Relaxed structures: amorphous SiO2/HfO2 with an oxide layer of 75% Na and 25% B

Each slab has the added oxide between SiO2 below and HfO2 above. Learned potentials melted, quenched and relaxed it. DFT then relaxed only its middle, for up to 12 steps.

A slab (B2Hf24Na6O102Si24), relaxed in r2SCAN:
158
Lattice="10.5 0 0 0 10.5 0 0 0 28" pbc="T T F"
O 6.88 1.986 5.242
O 9.453 3.037 5.231
O 0.9 5.006 5.335
O 8.8 5.603 5.456
O 7.811 8.13 5.477
O 8.746 0.333 5.615
O 3.539 5.602 5.633
O 6.226 5.941 5.735
Si 8.409 1.913 5.818
O 1.839 7.519 5.846
O 4.389 0.881 5.894
O 4.967 3.49 5.941
Si 9.922 4.499 5.851
Si 2.026 5.938 6.099
Si 7.684 6.596 6.078
O 2.057 10.131 6.146
Si 5.539 1.998 6.165
O 10.185 8.838 6.164
Si 8.664 9.329 6.225
Si 4.941 5.082 6.251
Si 1.22 8.806 6.588
Si 3.386 0.126 6.936
O 8.416 2.32 7.389
O 10.035 4.465 7.48
O 3.985 9.291 7.621
O 5.978 1.661 7.71
O 1.813 5.718 7.7
O 7.998 6.759 7.693
O 8.048 9.364 7.745
O 4.933 5.23 7.855
O 3.024 1.074 8.179
O 1.264 8.725 8.21
O 1.68 3.224 8.277
Si 0.859 4.606 8.394
O 5.887 7.891 8.404
Si 7.259 2.281 8.504
Si 7.469 8.053 8.545
Si 4.512 8.521 8.923
O 6.723 3.724 9.105
O 3.985 3.378 9.21
Si 5.179 4.38 9.185
Si 2.77 2.28 9.26
O 3.566 7.316 9.427
Na 8.478 5.309 9.501
O 10.125 10.306 9.646
O 7.957 1.495 9.744
Si 0.894 9.253 9.698
O 0.243 5.002 9.891
O 7.924 7.872 10.079
O 4.836 9.578 10.091
O 1.465 2.089 10.296
O 5.119 5.408 10.443
O 2.211 9.867 10.37
O 3.769 1.481 10.524
Si 9.046 0.598 10.568
Si 3.774 6.333 10.718
O 0.452 8.076 10.714
Si 3.658 10.433 10.802
O 2.549 5.271 10.864
Si 1.038 5.066 11.356
O 8.088 10.107 11.444
Si 7.786 8.493 11.628
O 9.865 1.467 11.679
Si 0.872 2.115 11.749
O 3.851 7.243 11.997
O 0.708 3.691 12.184
Si 0.147 7.783 12.303
O 0.489 6.176 12.394
O 6.416 8.261 12.359
O 3.921 10.232 12.402
Na 6.22 0.986 12.537
O 9.021 7.861 12.458
O 1.725 1.354 12.894
O 6.792 3.193 13.099
Si 3.18 0.76 13.44
O 0.842 8.736 13.383
Hf 4.908 7.568 13.64
O 4.15 2.01 13.751
O 3.178 4.775 13.928
Hf 4.984 3.9 14.092
O 5.665 5.869 14.148
Na 9.411 0.243 14.295
B 7.404 2.931 14.29
Na 10.276 4.037 14.414
O 8.599 2.445 14.683
O 3.066 7.473 14.72
O 7.046 0.3 14.778
O 2.864 10.421 14.755
O 5.705 8.766 15.106
Hf 1.629 8.843 15.325
O 6.485 3.132 15.383
B 6.063 10.04 15.361
Na 2.445 2.099 15.567
Hf 2.969 5.614 15.721
O 10.333 7.939 15.842
O 4.303 4.016 16.041
O 0.586 0.063 16.065
O 1.404 4.175 16.124
Na 6.695 6.833 16.321
O 5.474 0.294 16.423
Hf 7.235 1.587 16.557
O 4.523 6.601 16.813
O 1.885 7.005 17.059
O 8.447 0.233 17.266
O 8.597 6.134 17.358
O 2.918 9.399 17.405
O 8.318 3.079 17.464
Hf 10.379 7.109 17.567
Hf 10.286 0.19 17.801
O 3.178 2.166 17.857
Hf 4.247 0.235 18.011
Hf 1.545 3.66 17.999
Hf 4.697 3.734 17.962
Hf 3.633 7.575 18.138
O 3.08 4.922 18.263
O 5.784 1.943 18.377
O 0.477 1.962 18.529
Hf 8.305 4.59 18.521
O 6.212 5.023 18.528
O 0.232 8.858 18.54
O 0.207 5.169 18.55
O 5.178 8.949 18.576
O 4.338 0.142 20.173
O 9.587 0.14 20.169
O 4.337 3.64 20.174
O 9.586 3.635 20.165
O 4.337 7.14 20.172
O 9.585 7.139 20.166
O 1.618 0.139 20.364
O 6.868 0.145 20.368
O 1.617 3.641 20.361
O 6.866 3.642 20.367
O 1.617 7.14 20.365
O 6.866 7.143 20.373
Hf 0.503 1.889 20.646
Hf 0.504 5.388 20.647
Hf 0.504 8.89 20.649
Hf 5.752 1.893 20.657
Hf 5.754 5.392 20.657
Hf 5.755 8.894 20.655
Hf 3.09 0.139 21.756
Hf 8.341 0.142 21.756
Hf 3.088 3.64 21.756
Hf 8.342 3.64 21.754
Hf 3.091 7.139 21.757
Hf 8.344 7.14 21.757
O 4.388 1.89 22.133
O 9.64 1.891 22.126
O 4.389 5.391 22.132
O 9.64 5.388 22.122
O 4.388 8.889 22.129
O 9.64 8.885 22.125
O 1.945 1.892 22.172
O 7.197 1.893 22.181
O 1.945 5.389 22.178
O 7.199 5.391 22.183
O 1.946 8.891 22.179
O 7.198 8.896 22.183

A slab (B2Hf24Na6O102Si24), relaxed in r2SCAN:
158
Lattice="10.5 0 0 0 10.5 0 0 0 29" pbc="T T F"
O 8.882 0.385 5.389
O 0.942 1.291 5.483
O 3.593 0.827 5.616
O 0.524 9.231 5.612
O 6.196 0.616 5.702
O 0.556 6.672 5.843
Si 10.387 0.167 5.969
O 2.601 3.229 6.125
Si 7.65 1.052 6.235
Si 2.325 1.642 6.225
O 7.774 2.646 6.182
O 9.667 4.363 6.34
O 2.803 8.039 6.348
O 5.389 7.23 6.531
Si 1.197 8.036 6.464
Si 4.857 0.524 6.6
O 7.023 5.058 6.605
O 4.294 5.002 6.936
Si 0.125 5.529 6.91
Si 8.195 3.984 6.961
Si 5.708 5.776 7.193
Si 4.173 8.086 7.209
Si 2.924 4.26 7.34
O 4.696 9.592 7.301
O 10.269 0.291 7.579
O 1.544 5.079 7.57
O 7.701 0.554 7.787
O 2.305 1.253 7.828
O 4.858 1.587 7.858
O 9.619 6.216 8.004
O 0.794 8.129 8.062
O 8.791 8.791 8.484
Si 8.999 10.402 8.489
O 8.339 3.732 8.558
Si 3.509 1.893 8.735
O 3.242 3.494 8.745
O 3.883 7.493 8.703
Si 9.894 7.629 8.74
O 5.988 5.991 8.78
Na 5.597 3.938 9.502
O 9.045 1.04 9.708
Si 8.237 2.496 9.796
Si 4.966 6.861 9.913
O 6.633 2.125 10.155
O 3.981 1.585 10.261
O 10.15 7.489 10.27
Na 1.741 8.043 10.393
O 6.178 7.829 10.489
O 4.96 5.408 10.892
Si 5.455 1.351 11.036
O 8.813 3.312 11.004
O 5.648 10.27 11.014
O 3.664 7.311 11.066
Na 8.659 6.779 11.635
Si 6.257 8.934 11.672
O 2.572 4.872 11.935
Si 3.801 5.928 11.903
O 10.483 4.87 12.129
O 7.81 9.22 12.069
O 5.337 1.903 12.538
Si 9.093 4.017 12.455
O 7.996 5.035 12.912
Si 1.309 5.271 12.917
O 5.438 8.406 12.948
O 1.464 6.896 13.096
O 10.037 8.555 13.154
Na 2.175 2.384 13.312
O 9.544 2.784 13.401
O 4.148 6.219 13.462
Si 8.616 9.249 13.502
Si 4.724 7.602 14.124
Si 0.501 7.708 14.146
Si 5.427 1.506 14.18
O 8.88 0.13 14.333
O 1.508 4.483 14.307
O 6.166 0.102 14.4
O 7.793 8.389 14.574
O 3.854 1.543 14.671
O 3.654 8.551 14.878
O 6.275 2.665 14.964
Na 7.796 5.921 14.965
O 10.225 6.59 14.997
Hf 9.727 1.958 15.148
O 1.309 8.779 15.069
O 1.129 1.576 15.251
O 5.621 6.909 15.293
B 2.558 9.076 15.524
Na 3.92 4.963 15.681
Hf 7.465 9.902 15.921
Hf 0.569 5.086 16.095
O 9.567 3.702 16.159
Hf 2.781 1.714 16.433
O 2.142 6.256 16.58
B 5.417 7.318 16.617
O 2.706 9.938 16.618
O 8.572 1.106 16.705
O 5.935 8.558 16.93
O 6.021 0.694 16.956
Hf 6.222 2.789 16.957
O 4.31 2.991 16.972
O 1.762 3.54 16.982
O 7.108 4.588 17.078
O 8.698 8.713 17.135
O 4.669 6.549 17.405
O 10.112 5.84 17.864
O 1.576 1.339 18.225
Hf 2.844 6.646 18.32
Hf 5.316 9.959 18.299
Hf 8.571 4.598 18.394
O 1.178 7.943 18.618
Hf 9.534 7.873 18.61
O 3.869 0.779 18.729
Hf 9.019 1.088 18.685
Hf 1.917 9.863 18.75
O 10.005 2.969 18.838
O 3.708 8.529 18.845
O 7.422 2.711 18.904
Hf 1.482 3.177 18.907
O 10.316 10.053 18.881
O 7.282 10.244 19.038
O 2.883 4.767 19.098
O 7.916 6.459 19.132
O 5.184 6.431 20.197
O 5.121 2.996 20.254
O 5.168 9.93 20.394
O 8.61 4.559 20.63
O 8.731 8.32 20.604
O 8.642 1.195 20.703
O 2.616 2.783 20.704
O 2.613 9.993 20.718
Hf 4.217 1.26 20.773
Hf 4.188 4.73 20.757
O 2.775 6.594 20.788
Hf 4.255 8.134 20.877
Hf 7.134 2.954 21.042
Hf 7.133 6.457 21.042
Hf 7.134 9.955 21.045
O 6.243 1.204 21.667
O 0.219 2.945 21.699
O 6.245 4.705 21.66
O 0.218 6.45 21.701
O 6.243 8.205 21.669
O 0.217 9.949 21.71
Hf 9.655 1.203 22.415
Hf 9.657 4.703 22.402
Hf 9.655 8.203 22.411
O 3.296 1.201 22.588
Hf 1.969 2.95 22.635
O 3.298 4.705 22.587
Hf 1.97 6.451 22.637
O 3.3 8.203 22.598
Hf 1.97 9.948 22.64
O 8.441 2.952 22.762
O 8.439 6.447 22.757
O 8.439 9.949 22.768
O 0.93 1.203 23.484
O 0.93 4.698 23.475
O 0.929 8.197 23.482

A slab (B2Hf24Na6O102Si24), relaxed in r2SCAN:
158
Lattice="10.5 0 0 0 10.5 0 0 0 28" pbc="T T F"
O 8.595 2.858 5.22
O 0.786 3.398 5.396
O 10.207 0.818 5.484
O 5.875 2.416 5.541
O 2.65 5.409 5.558
O 3.262 2.797 5.695
Si 10.053 2.413 5.822
O 3.583 8.041 5.768
O 1.741 9.798 5.76
O 4.184 0.282 5.98
Si 7.246 3.088 6.121
Si 2.167 3.931 6.099
Si 4.482 1.883 6.225
O 9.866 8.601 6.178
O 5.073 6.066 6.332
Si 0.245 10.005 6.294
O 7.181 4.684 6.404
Si 3.532 6.531 6.372
O 7.477 7.368 6.37
Si 3.209 9.513 6.356
Si 6.567 6.095 6.907
Si 8.673 8.107 7.202
O 10.048 2.59 7.432
O 7.49 2.323 7.53
O 2.063 4.099 7.734
O 4.572 2.184 7.815
O 2.935 6.519 7.893
O 0.291 10.341 7.885
O 3.147 9.309 7.958
O 8.343 9.506 7.997
Si 8.811 2.454 8.452
O 6.499 6.269 8.528
O 8.938 7.068 8.471
Si 2.335 5.307 8.805
Si 9.527 10.202 8.894
O 4.977 0.019 9.347
Si 4.992 1.644 9.333
O 9.077 1.155 9.382
Si 7.677 6.87 9.505
Si 3.691 9.491 9.47
O 8.983 3.644 9.591
O 1.077 5.807 9.637
O 3.542 4.901 9.818
Na 6.014 4.393 9.892
O 4.376 8.057 9.874
O 6.282 2.26 9.984
O 9.689 9.235 10.154
O 3.711 2.079 10.328
O 6.944 7.999 10.374
O 2.608 9.881 10.516
O 8.005 5.744 10.606
Na 1.449 1.152 10.658
Si 8.925 4.479 10.981
Si 5.435 7.862 11.063
Si 0.961 6.133 11.228
Si 3.798 5.293 11.376
O 5.118 6.243 11.479
O 0.751 7.685 11.492
O 10.308 5.035 11.635
Si 10.271 9.024 11.662
Si 3.798 2.399 11.915
O 2.388 5.819 11.969
O 4.293 3.961 12.109
Na 6.328 0.239 12.162
O 8.113 3.727 12.182
O 0.363 10.371 12.198
O 5.368 8.668 12.406
O 2.345 2.174 12.582
Na 2.548 9.191 12.642
O 9.192 8.356 12.715
O 4.714 1.593 12.991
Na 0.136 1.62 13.507
Na 6.105 6.704 13.589
Si 7.896 3.593 13.781
O 7.822 1.999 14.117
Si 9.767 8.104 14.238
O 6.546 4.325 14.4
O 0.796 8.565 14.424
Hf 3.227 1.585 14.48
O 9.189 4.175 14.541
O 9.728 6.473 14.495
O 2.741 10.264 14.691
O 1.534 2.537 15.009
B 9.697 5.297 15.147
O 6.318 0.02 15.185
O 8.824 9.002 15.179
Si 7.037 1.434 15.46
B 5.815 3.826 15.506
O 7.131 7.014 15.51
O 5.789 2.475 15.69
Hf 7.093 8.944 16.124
Hf 1.616 9.397 16.114
O 5.078 4.653 16.311
O 10.238 5.119 16.422
O 3.373 1.697 16.534
O 2.79 7.711 16.463
O 8.047 1.371 16.705
O 0.455 0.656 16.786
O 2.318 4.452 16.943
O 0.279 7.965 16.923
Hf 1.489 2.551 16.967
Hf 6.519 6.01 17.118
O 5.544 7.957 17.096
O 7.621 4.266 17.188
Hf 1.519 6.301 17.187
O 8.146 9.445 17.788
O 2.801 9.839 17.863
Hf 9.405 0.765 18.064
Hf 9.183 4.639 18.212
Hf 3.958 8.162 18.237
Hf 3.879 4.347 18.347
O 8.114 6.495 18.277
Hf 4.013 1.037 18.368
O 10.198 2.756 18.377
Hf 9.45 8.022 18.379
O 2.845 6.328 18.627
O 2.597 2.607 18.722
O 5.176 2.742 18.742
O 5.301 5.949 18.753
O 0.113 6.163 18.783
O 5.151 9.867 18.826
O 10.452 9.733 18.894
O 4.062 0.977 20.43
O 9.313 0.982 20.424
O 4.059 4.48 20.427
O 9.307 4.482 20.425
O 4.061 7.98 20.43
O 9.31 7.974 20.427
O 1.338 0.975 20.626
O 6.59 0.977 20.616
O 1.336 4.477 20.63
O 6.586 4.477 20.618
O 1.338 7.97 20.628
O 6.588 7.977 20.618
Hf 0.224 2.726 20.911
Hf 5.472 2.726 20.908
Hf 0.222 6.223 20.917
Hf 5.472 6.226 20.907
Hf 0.225 9.724 20.911
Hf 5.471 9.727 20.912
Hf 2.809 0.974 22.015
Hf 8.059 0.977 22.007
Hf 2.81 4.474 22.016
Hf 8.056 4.476 22.009
Hf 2.809 7.973 22.017
Hf 8.057 7.975 22.009
O 1.661 2.725 22.442
O 4.102 2.725 22.381
O 6.909 2.726 22.435
O 9.35 2.728 22.38
O 1.663 6.224 22.448
O 4.105 6.226 22.384
O 6.91 6.227 22.433
O 9.351 6.225 22.389
O 1.661 9.722 22.44
O 4.103 9.729 22.387
O 6.91 9.727 22.435
O 9.351 9.729 22.378

A slab (B2Hf24Na6O102Si24), relaxed in r2SCAN:
158
Lattice="10.5 0 0 0 10.5 0 0 0 28" pbc="T T F"
O 2.804 2.815 5.132
O 8.186 3.61 5.113
O 4.209 0.537 5.343
O 5.684 2.677 5.279
O 9.304 6.249 5.369
O 7.726 0.898 5.497
O 0.268 4.088 5.453
O 0.856 7.983 5.554
Si 4.201 2.12 5.705
Si 7.235 2.443 5.787
Si 9.264 4.665 5.786
O 8.827 8.846 5.796
O 6.186 9.282 5.775
O 3.549 8.567 5.862
Si 1.425 3.113 6.023
Si 9.853 7.605 6.106
Si 4.667 9.713 6.163
Si 7.643 9.903 6.188
O 0.707 1.694 6.417
Si 2.077 8.446 6.538
O 1.689 9.894 7.142
O 4.124 2.274 7.31
O 8.797 4.752 7.341
O 7.365 2.613 7.41
O 1.978 3.761 7.408
Si 0.971 0.713 7.7
O 10.065 7.369 7.732
O 2.145 7.383 7.771
O 4.688 10.034 7.752
O 7.71 10.076 7.799
Si 2.926 2.761 8.277
Si 7.881 3.848 8.327
O 10.11 0.345 8.463
O 6.397 4.496 8.572
O 1.993 1.491 8.707
Si 0.854 7.152 8.735
Si 8.633 0.061 9.033
Si 4.669 9.681 9.336
O 3.758 3.521 9.396
O 5.016 8.131 9.582
O 8.722 3.818 9.719
Si 5.233 4.201 9.707
O 5.777 0.108 10.044
O 8.05 1.235 10.013
O 4.809 5.677 10.071
Na 8.665 7.252 10.136
O 3.233 9.972 10.055
O 0.53 6.939 10.19
O 8.256 9.43 10.203
O 5.93 3.308 10.8
Si 4.821 7.071 10.816
Si 7.167 0.093 10.852
Si 8.708 4.142 11.358
O 8.097 5.666 11.516
O 3.363 7.085 11.488
Si 3.173 10.034 11.693
O 6.1 7.212 11.803
O 10.248 4.279 11.876
O 3.219 1.058 12.223
B 6.264 3.443 12.207
O 4.58 9.365 12.178
O 7.777 3.202 12.281
O 1.964 9.097 12.269
O 6.949 10.426 12.422
Si 6.908 6.042 12.637
O 1.109 6.519 12.749
Si 2.393 7.535 12.695
O 5.961 4.755 12.759
O 5.506 2.473 12.941
O 2.003 3.999 13.129
Si 0.667 4.946 13.06
Si 5.674 9.795 13.312
Si 4.225 1.678 13.384
O 7.573 6.5 14.005
Na 9.826 7.287 14.124
O 3.161 7.603 14.093
O 4.874 0.415 14.2
B 2.581 3.626 14.325
O 6.133 8.681 14.284
O 3.221 2.402 14.423
O 10.39 5.02 14.47
Na 8.245 4.123 15.448
O 2.468 4.333 15.447
Hf 7.004 7.651 15.766
O 8.882 8.426 15.77
Na 1.272 1.234 15.86
O 1.049 7.264 15.893
Hf 3.084 7.644 16.073
O 10.346 3.168 16.434
Hf 0.816 4.916 16.401
Na 8.536 0.298 16.538
O 5.031 6.992 16.491
O 7.77 6.043 16.766
Na 4.964 0.34 17.006
O 6.804 9.312 17.003
O 3.074 9.429 16.971
Hf 10.208 8.106 17.223
O 0.376 9.953 17.177
O 2.77 6.029 17.306
O 8.011 2.456 17.461
O 4.788 2.576 17.821
O 10.343 6.07 17.879
O 1.406 1.535 18.145
Hf 9.992 2.594 18.385
O 1.327 4.082 18.422
Hf 4.875 6.085 18.369
Hf 1.965 9.989 18.556
Hf 2.999 2.674 18.738
Hf 8.1 5.934 18.684
Hf 6.595 2.558 18.788
O 6.405 4.711 18.771
O 1.162 8.099 18.843
Hf 7.026 9.23 18.947
O 6.339 0.599 19.039
Hf 1.777 6.177 19.015
O 6.332 7.353 18.962
O 8.82 7.992 18.97
O 3.495 0.74 19.287
O 9.32 0.939 19.276
O 9.086 4.222 19.293
O 3.707 4.562 19.316
O 3.67 7.425 19.272
O 2.501 2.561 20.883
O 7.752 2.569 20.886
O 2.506 6.067 20.882
O 7.754 6.066 20.887
O 2.504 9.572 20.886
O 7.755 9.566 20.887
O 5.03 2.564 21.08
O 10.28 2.567 21.082
O 5.032 6.067 21.083
O 10.282 6.065 21.076
O 5.034 9.567 21.077
O 10.281 9.566 21.084
Hf 3.915 0.815 21.37
Hf 9.167 0.815 21.37
Hf 3.919 4.315 21.366
Hf 9.166 4.316 21.37
Hf 3.92 7.817 21.368
Hf 9.168 7.815 21.371
Hf 1.253 2.564 22.469
Hf 6.5 2.565 22.47
Hf 1.254 6.064 22.465
Hf 6.504 6.065 22.473
Hf 1.254 9.565 22.472
Hf 6.503 9.566 22.47
O 2.546 0.817 22.846
O 7.795 0.818 22.841
O 2.548 4.315 22.836
O 7.797 4.317 22.845
O 2.548 7.817 22.838
O 7.798 7.815 22.843
O 0.105 0.816 22.898
O 5.354 0.815 22.896
O 0.107 4.318 22.895
O 5.356 4.315 22.895
O 0.107 7.813 22.896
O 5.357 7.819 22.898

A slab (B2Hf24Na6O102Si24), relaxed in r2SCAN:
158
Lattice="10.5 0 0 0 10.5 0 0 0 28" pbc="T T F"
O 7.322 1.73 5.215
O 6.641 9.567 5.295
O 9.236 10.458 5.323
O 0.609 8.67 5.44
O 7.77 4.581 5.533
O 7.495 7.1 5.481
O 1.306 0.767 5.683
O 10.034 6.24 5.746
Si 7.697 0.242 5.767
O 2.22 6.694 5.94
O 4.83 7.526 5.882
Si 6.352 8.117 6.027
Si 0.179 10.134 5.978
Si 7.357 3.101 6.121
Si 8.454 5.959 6.123
O 3.028 2.708 6.154
O 4.219 4.967 6.243
Si 0.727 7.261 6.24
Si 3.73 6.478 6.507
O 5.844 3.1 6.739
Si 1.938 1.7 6.855
Si 4.263 3.494 6.91
O 8.655 2.882 7.05
O 7.672 0.173 7.401
O 6.643 8.289 7.609
O 0.143 10.117 7.608
O 0.671 2.4 7.656
O 8.443 6.073 7.756
O 0.541 7.594 7.841
O 2.887 0.908 7.942
O 3.634 6.554 8.104
Si 9.725 2.888 8.237
Si 7.491 9.409 8.41
O 3.903 3.24 8.502
Si 0.024 8.908 8.689
O 10.012 4.357 8.872
O 8.907 8.755 8.883
Si 3.405 1.822 9.222
Si 8.994 5.589 9.205
O 9.23 1.964 9.496
Si 3.737 6.524 9.71
O 6.685 9.922 9.657
O 4.704 1.045 9.8
Na 1.554 4.187 9.804
O 7.66 5.076 9.93
O 5.054 5.521 10.001
O 4.234 8.054 10.113
O 0.687 9.306 10.124
O 2.351 2.191 10.331
O 9.821 6.427 10.347
O 2.531 5.928 10.489
Si 5.907 0.445 10.646
Si 6.442 5.749 10.747
Si 8.654 1.421 10.902
O 7.056 1.548 11.027
O 6.61 7.358 11.026
O 9.007 10.343 11.145
Si 5.231 8.216 11.372
Si 10.367 9.563 11.518
Na 4.021 3.973 11.635
O 5.5 9.801 11.77
Si 10.028 6.572 11.975
O 6.442 4.919 12.146
Na 2.693 0.998 12.165
O 9.413 2.157 12.164
O 10.268 8.163 12.283
O 4.635 1.882 12.409
O 0.716 5.691 12.624
O 4.557 7.542 12.643
O 0.513 0.083 12.683
O 8.657 6.232 12.749
Si 10.291 1.44 13.343
Si 7.344 5.514 13.377
O 3.353 5.004 13.55
B 4.983 1.653 13.663
O 1.077 2.294 13.842
Si 1.843 5.527 13.824
O 6.367 1.359 13.979
O 7.947 4.266 14.233
Na 5.91 9.672 14.226
O 6.393 6.417 14.254
Hf 4.364 6.688 14.402
O 2.186 6.902 14.558
O 9.32 1.299 14.661
O 4.128 1.529 14.769
Na 1.807 9.05 14.807
O 1.107 4.449 14.869
Hf 7.589 2.545 14.971
B 1.053 3.098 14.992
O 4.079 8.585 15.018
Na 9.562 5.024 16.021
O 0.819 2.543 16.235
O 6.14 2.66 16.402
O 5.128 6.743 16.597
O 0.302 6.823 16.583
O 0.408 9.856 16.576
O 8.405 9.966 16.591
Hf 4.513 1.346 16.733
O 8.647 2.914 16.737
O 8.116 6.608 16.69
O 5.719 10.106 16.658
Hf 9.696 1.066 16.923
Hf 4.324 8.576 16.971
O 3.138 10.329 17.033
Hf 9.398 8.164 17.085
O 2.57 4.885 17.582
O 3.31 2.306 17.923
Hf 6.655 6.623 17.983
O 2.693 8.054 18.046
Hf 1.613 3.248 18.115
Hf 1.452 6.388 18.096
Hf 7.095 2.866 18.194
Hf 1.597 9.848 18.188
Hf 7.056 10.034 18.208
O 0.544 1.225 18.516
O 8.33 1.154 18.472
O 6.295 4.714 18.514
O 5.745 1.321 18.613
O 8.033 8.274 18.55
O 5.556 8.373 18.642
O 0.248 4.765 18.694
O 0.233 8.323 18.694
O 1.556 3.025 20.303
O 6.804 3.03 20.296
O 1.558 6.53 20.302
O 6.806 6.526 20.294
O 1.557 10.027 20.307
O 6.806 10.027 20.296
O 4.275 3.028 20.488
O 9.53 3.029 20.496
O 4.28 6.528 20.496
O 9.528 6.531 20.491
O 4.279 10.03 20.489
O 9.531 10.028 20.496
Hf 0.147 1.279 20.788
Hf 5.395 1.28 20.775
Hf 0.143 4.781 20.781
Hf 5.392 4.777 20.778
Hf 0.147 8.278 20.787
Hf 5.395 8.28 20.776
Hf 2.809 3.026 21.886
Hf 8.056 3.028 21.883
Hf 2.809 6.528 21.887
Hf 8.056 6.527 21.881
Hf 2.813 10.027 21.887
Hf 8.059 10.026 21.882
O 6.763 1.28 22.249
O 1.514 1.279 22.264
O 3.958 1.278 22.305
O 9.204 1.278 22.309
O 1.511 4.782 22.254
O 3.953 4.774 22.306
O 6.759 4.779 22.253
O 9.201 4.78 22.305
O 1.517 8.277 22.262
O 3.959 8.281 22.305
O 6.763 8.279 22.25
O 9.205 8.276 22.309

A slab (B2Hf24Na6O102Si24), relaxed in r2SCAN:
158
Lattice="10.5 0 0 0 10.5 0 0 0 28" pbc="T T F"
O 2.17 0.05 5.149
O 9.89 1.242 5.109
O 4.675 0.869 5.175
O 7.197 1.579 5.351
O 4.207 8.718 5.511
O 5.341 3.475 5.63
Si 0.76 0.581 5.802
Si 3.661 10.243 5.779
Si 5.706 1.906 5.894
O 4.379 6.017 5.888
O 2.787 3.875 5.991
Si 8.631 1.666 6.102
Si 4.265 4.461 6.343
Si 4.683 7.5 6.501
O 0.191 9.733 6.508
O 1.183 1.843 6.727
O 8.65 3.185 6.691
O 0.354 4.46 6.659
O 6.298 7.531 6.763
Si 1.56 3.396 6.938
O 8.454 5.859 7.066
O 8.646 0.603 7.344
Si 9.352 4.511 7.295
O 3.704 10.429 7.404
O 5.608 1.663 7.511
Si 7.62 7.162 7.65
O 8.622 8.437 7.647
Si 9.533 9.768 7.651
O 3.813 7.754 7.857
O 4.452 4.374 7.968
Si 4.726 0.668 8.434
O 2.054 3.38 8.484
O 9.582 4.357 8.891
Si 3.228 4.38 9.066
O 6.9 6.794 9.061
O 10.321 9.811 9.075
O 2.601 5.862 9.245
O 5.825 10.225 9.204
Si 3.143 7.397 9.264
Na 1.143 1.296 9.56
O 3.767 1.193 9.655
O 1.947 8.377 9.669
O 9.986 7.186 9.927
Si 0.314 8.489 10.018
O 4.436 7.56 10.231
O 8.722 2.425 10.314
Si 6.019 7.208 10.335
Si 9.816 3.67 10.361
O 3.826 4.055 10.531
O 0.772 3.189 10.621
O 6.138 2.777 10.829
Si 6.197 9.991 10.782
O 6.743 8.498 11.013
Si 3.652 0.741 11.252
Si 7.543 2.097 11.328
O 6.016 5.979 11.346
O 7.302 0.5 11.368
O 2.187 0.18 11.483
Si 4.798 3.283 11.574
O 0.206 9.079 11.556
O 4.802 10.165 11.604
O 9.335 4.569 11.714
Na 1.67 4.75 11.904
O 3.928 2.054 12.132
Na 9.383 7.075 12.181
Si 1.148 9.941 12.54
O 7.887 2.689 12.815
O 5.186 4.146 12.889
Si 5.989 5.607 12.907
Si 8.567 4.154 13.103
O 0.275 0.677 13.155
O 7.55 5.42 13.229
O 0.49 3.023 13.425
O 0.666 6.083 13.545
B 1.013 1.789 13.614
O 1.927 8.998 13.581
O 5.206 6.366 14.046
O 2.16 1.533 14.29
O 2.828 4.645 14.491
O 9.687 8.47 14.451
Na 4.194 8.755 14.547
O 9.022 4.166 14.713
Hf 0.92 4.444 14.832
Hf 1.074 7.559 14.788
Na 9.199 1.016 15.12
Hf 4.62 4.645 15.293
O 6.462 3.759 15.391
B 9.581 8.847 15.744
O 2.795 7.479 15.892
O 4.234 0.134 16.038
Si 7.923 3.994 16.027
Hf 2.47 1.256 16.246
O 0.753 3.072 16.216
O 0.377 5.941 16.181
O 8.641 9.586 16.37
O 0.606 0.485 16.464
O 3.805 3.065 16.459
O 0.19 8.425 16.514
O 5.001 5.995 16.757
O 8.546 2.739 16.85
O 7.78 5.227 17.108
Hf 3.275 6.907 17.719
O 2.613 10.176 17.814
Hf 10.367 2.637 17.911
Hf 4.663 10.179 17.905
O 6.621 0.182 17.953
O 2.302 5.157 18.066
Hf 0.258 6.364 18.105
Hf 0.77 9.73 18.061
O 1.821 2.135 18.206
Hf 6.385 6.095 18.233
O 7.141 7.853 18.234
Hf 8.094 9.531 18.336
Hf 3.357 3.357 18.375
Na 6.743 2.385 18.483
O 1.669 7.764 18.476
O 10.142 4.516 18.743
O 4.605 8.113 18.654
O 9.848 0.764 18.75
O 4.491 1.462 18.776
O 9.776 8.177 18.817
O 5.027 4.573 18.865
O 3.265 2.848 20.442
O 8.517 2.841 20.438
O 3.258 6.357 20.446
O 8.51 6.351 20.439
O 3.256 9.855 20.443
O 8.507 9.852 20.436
O 0.544 2.849 20.63
O 5.793 2.85 20.63
O 0.536 6.351 20.637
O 5.785 6.352 20.64
O 0.534 9.852 20.637
O 5.784 9.851 20.639
Hf 4.672 1.102 20.925
Hf 9.922 1.101 20.922
Hf 4.676 4.599 20.927
Hf 9.928 4.597 20.921
Hf 4.67 8.103 20.931
Hf 9.921 8.102 20.923
Hf 2.009 2.849 22.024
Hf 7.261 2.846 22.021
Hf 7.26 6.349 22.024
Hf 2.007 6.351 22.028
Hf 7.257 9.85 22.023
Hf 2.005 9.852 22.027
O 3.3 1.102 22.4
O 8.55 1.096 22.396
O 3.304 4.6 22.395
O 8.555 4.596 22.389
O 3.299 8.107 22.403
O 8.551 8.101 22.394
O 0.858 1.105 22.452
O 6.11 1.103 22.451
O 0.864 4.599 22.45
O 6.116 4.598 22.451
O 0.858 8.102 22.45
O 6.111 8.101 22.453
